Relaxed point defects in Mg4Ta2O9 (P3c1)

Each is one defect in a periodic cell, named by the atoms that it adds and removes. Nearby atoms may have rearranged, and its site needn't be the most stable one. Unless it was free, the lattice is the bulk crystal's, which may come from another functional.

Ta in place of one Mg atom (Mg31O72Ta17, charge +3), loosely relaxed in r2SCAN:
120
Lattice="10.3386 0 0 5.1693 8.9535 0 0 0 13.9663" pbc="T T T"
O 9.617 1.521 0.847
O 14.547 7.568 0.844
O 6.846 8.816 0.847
O 4.431 1.644 0.901
O 6.698 3.016 0.9
O 11.831 2.994 0.888
O 9.534 4.246 0.901
O 4.377 4.295 0.903
O 12.235 6.134 0.901
O 7.017 6.162 0.889
O 9.247 7.528 0.9
O 12.166 8.751 0.89
Mg 10.339 5.97 1.525
Mg 2.601 1.508 1.645
Mg 7.73 1.5 1.646
Mg 5.175 5.947 1.644
Ta 5.169 2.983 2.135
Ta 10.387 3.062 2.217
Ta 7.797 7.38 2.217
Ta 12.826 7.465 2.219
O 3.25 0.076 3.157
O 8.46 0.07 3.177
O 0.998 1.592 3.177
O 6.196 1.583 3.198
O 3.441 2.797 3.196
O 8.646 2.779 3.157
O 5.868 4.574 3.197
O 11.066 4.581 3.188
O 8.771 6.031 3.188
O 3.61 6.101 3.157
O 6.045 7.293 3.176
O 11.175 7.295 3.188
Mg 5.141 0.033 4.056
Mg 10.338 0.001 4.055
Mg 7.737 4.437 4.057
Mg 2.625 4.484 4.056
Ta 2.572 1.504 4.643
Ta 7.747 1.477 4.645
Ta 5.186 5.972 4.645
Ta 10.339 5.971 4.686
O 1.599 0.103 5.462
O 6.766 0.087 5.466
O 4.271 1.338 5.467
O 9.448 1.335 5.462
O 7.043 3.032 5.468
O 1.86 3.051 5.466
O 4.19 4.585 5.466
O 9.367 4.562 5.462
O 6.881 5.817 5.466
O 12.042 5.832 5.462
O 4.458 7.517 5.462
O 9.604 7.514 5.463
Mg 5.168 2.985 6.304
Mg 10.335 2.965 6.333
Mg 7.737 7.474 6.333
Mg 12.941 7.469 6.333
Mg -0.001 0 6.969
Mg 7.754 4.478 6.982
Mg 12.921 4.477 6.982
Mg 10.338 8.952 6.982
O 5.909 1.641 7.899
O 11.066 1.644 7.885
O 3.637 3.016 7.897
O 8.801 3.02 7.885
O 5.96 4.296 7.896
O 11.13 4.295 7.88
O 8.492 6.118 7.883
O 13.661 6.112 7.885
O 6.23 7.503 7.884
O 11.391 7.493 7.881
O 8.552 8.775 7.884
O 13.719 8.761 7.883
Mg 2.569 1.485 8.59
Mg 7.769 1.481 8.589
Mg 5.171 5.988 8.589
Mg 10.339 5.969 8.6
Ta 5.169 2.984 9.097
Ta 10.332 2.998 9.109
Ta 12.913 7.45 9.107
Ta 7.769 7.459 9.109
O 1.893 0.094 10.184
O 7.078 0.072 10.214
O 4.148 1.59 10.217
O 9.311 1.59 10.183
O 1.692 2.788 10.214
O 6.887 2.797 10.219
O 4.473 4.565 10.219
O 9.638 4.565 10.191
O 6.739 6.093 10.213
O 11.906 6.062 10.189
O 4.304 7.266 10.183
O 9.473 7.279 10.191
Mg 5.169 8.951 10.858
Mg 7.76 4.495 11.024
Mg 12.905 4.472 11.024
Mg 10.351 8.941 11.024
Ta 2.626 1.495 11.582
Ta 7.73 1.527 11.582
Ta 5.153 5.931 11.58
Ta 10.339 5.971 11.591
O 3.542 0.101 12.476
O 8.782 0.088 12.498
O 0.855 1.306 12.498
O 6.068 1.329 12.469
O 3.287 3.035 12.469
O 8.481 3.018 12.476
O 6.154 4.59 12.47
O 11.347 4.609 12.472
O 3.486 5.836 12.476
O 8.658 5.776 12.472
O 11.013 7.523 12.472
O 5.87 7.562 12.497
Mg 5.169 2.983 13.304
Mg 10.353 3.076 13.286
Mg 7.826 7.404 13.284
Mg 12.839 7.428 13.286
Ta 0.001 0.002 13.904
Mg 5.17 0.023 13.941
Mg 2.604 4.464 13.941
Mg 7.734 4.466 13.941

Ta in place of one Mg atom (Mg31O72Ta17, charge +2, atomic moments summing to 0.8 μB), loosely relaxed in r2SCAN:
120
Lattice="10.3386 0 0 5.1693 8.9535 0 0 0 13.9663" pbc="T T T"
O 9.598 1.562 0.838
O 4.423 1.641 0.901
O 6.698 3.009 0.899
O 11.836 2.999 0.891
O 4.379 4.296 0.904
O 9.538 4.257 0.902
O 7.026 6.141 0.891
O 12.214 6.116 0.895
O 9.261 7.518 0.895
O 14.52 7.524 0.913
O 6.875 8.776 0.898
O 12.156 8.751 0.891
Mg 10.341 5.975 1.549
Mg 2.589 1.498 1.636
Mg 7.729 1.491 1.646
Mg 5.187 5.942 1.661
Ta 5.165 2.981 2.131
Ta 10.383 3.055 2.207
Ta 7.783 7.406 2.188
Ta 12.882 7.453 2.181
O 3.264 0.079 3.168
O 8.457 0.083 3.186
O 0.998 1.59 3.178
O 6.192 1.585 3.198
O 3.441 2.796 3.197
O 8.644 2.785 3.16
O 5.871 4.559 3.203
O 11.063 4.566 3.193
O 8.773 6.042 3.193
O 3.608 6.068 3.185
O 6.051 7.272 3.201
O 11.194 7.28 3.197
Mg 5.157 0.02 4.046
Mg 5.17 8.947 4.041
Mg 7.745 4.449 4.053
Mg 2.618 4.478 4.064
Ta 2.579 1.501 4.639
Ta 7.753 1.472 4.639
Ta 5.183 5.969 4.645
Ta 10.339 5.982 4.667
O 1.602 0.1 5.461
O 6.768 0.089 5.472
O 4.277 1.336 5.467
O 9.453 1.336 5.464
O 1.862 3.044 5.469
O 7.047 3.033 5.463
O 4.19 4.577 5.476
O 9.368 4.569 5.46
O 6.878 5.811 5.477
O 12.038 5.822 5.469
O 4.456 7.515 5.468
O 9.608 7.519 5.468
Mg 5.174 2.985 6.304
Mg 10.335 2.976 6.325
Mg 7.739 7.47 6.328
Mg 12.936 7.463 6.326
Mg 5.169 0.002 6.974
Mg 10.338 0.003 6.961
Mg 2.584 4.477 6.975
Mg 7.755 4.48 6.971
O 5.908 1.645 7.891
O 11.069 1.645 7.882
O 3.637 3.019 7.895
O 8.803 3.022 7.877
O 5.965 4.298 7.894
O 11.131 4.297 7.877
O 8.491 6.121 7.882
O 13.66 6.115 7.884
O 6.228 7.504 7.883
O 11.391 7.496 7.879
O 8.551 8.777 7.882
O 13.719 8.765 7.88
Mg 2.573 1.49 8.593
Mg 7.766 1.488 8.589
Mg 5.171 5.984 8.589
Mg 10.339 5.97 8.596
Ta 5.171 2.984 9.103
Ta 10.333 2.995 9.107
Ta 7.766 7.465 9.11
Ta 12.916 7.456 9.109
O 1.886 0.097 10.181
O 7.07 0.08 10.199
O 4.156 1.597 10.21
O 9.314 1.592 10.173
O 1.696 2.792 10.206
O 6.88 2.802 10.21
O 4.474 4.577 10.21
O 9.636 4.567 10.183
O 6.739 6.093 10.211
O 11.908 6.063 10.184
O 4.306 7.277 10.182
O 9.473 7.284 10.185
Mg 10.335 0.008 10.882
Mg 7.758 4.488 11.026
Mg 12.91 4.474 11.026
Mg 10.346 8.951 11.029
Ta 2.613 1.496 11.596
Ta 7.732 1.516 11.59
Ta 5.152 5.942 11.59
Ta 10.337 5.972 11.59
O 3.54 0.094 12.469
O 8.74 0.084 12.483
O 0.892 1.344 12.516
O 6.042 1.335 12.463
O 8.478 3.023 12.471
O 3.3 3.052 12.456
O 6.153 4.589 12.465
O 11.342 4.606 12.462
O 3.483 5.841 12.475
O 8.653 5.782 12.465
O 11.016 7.523 12.462
O 5.871 7.556 12.498
Mg 5.168 2.983 13.3
Mg 10.348 3.075 13.294
Mg 7.817 7.409 13.292
Mg 12.837 7.429 13.299
Mg 5.173 0.024 13.939
Ta 10.305 0.014 13.888
Mg 2.604 4.461 13.941
Mg 7.736 4.461 13.943
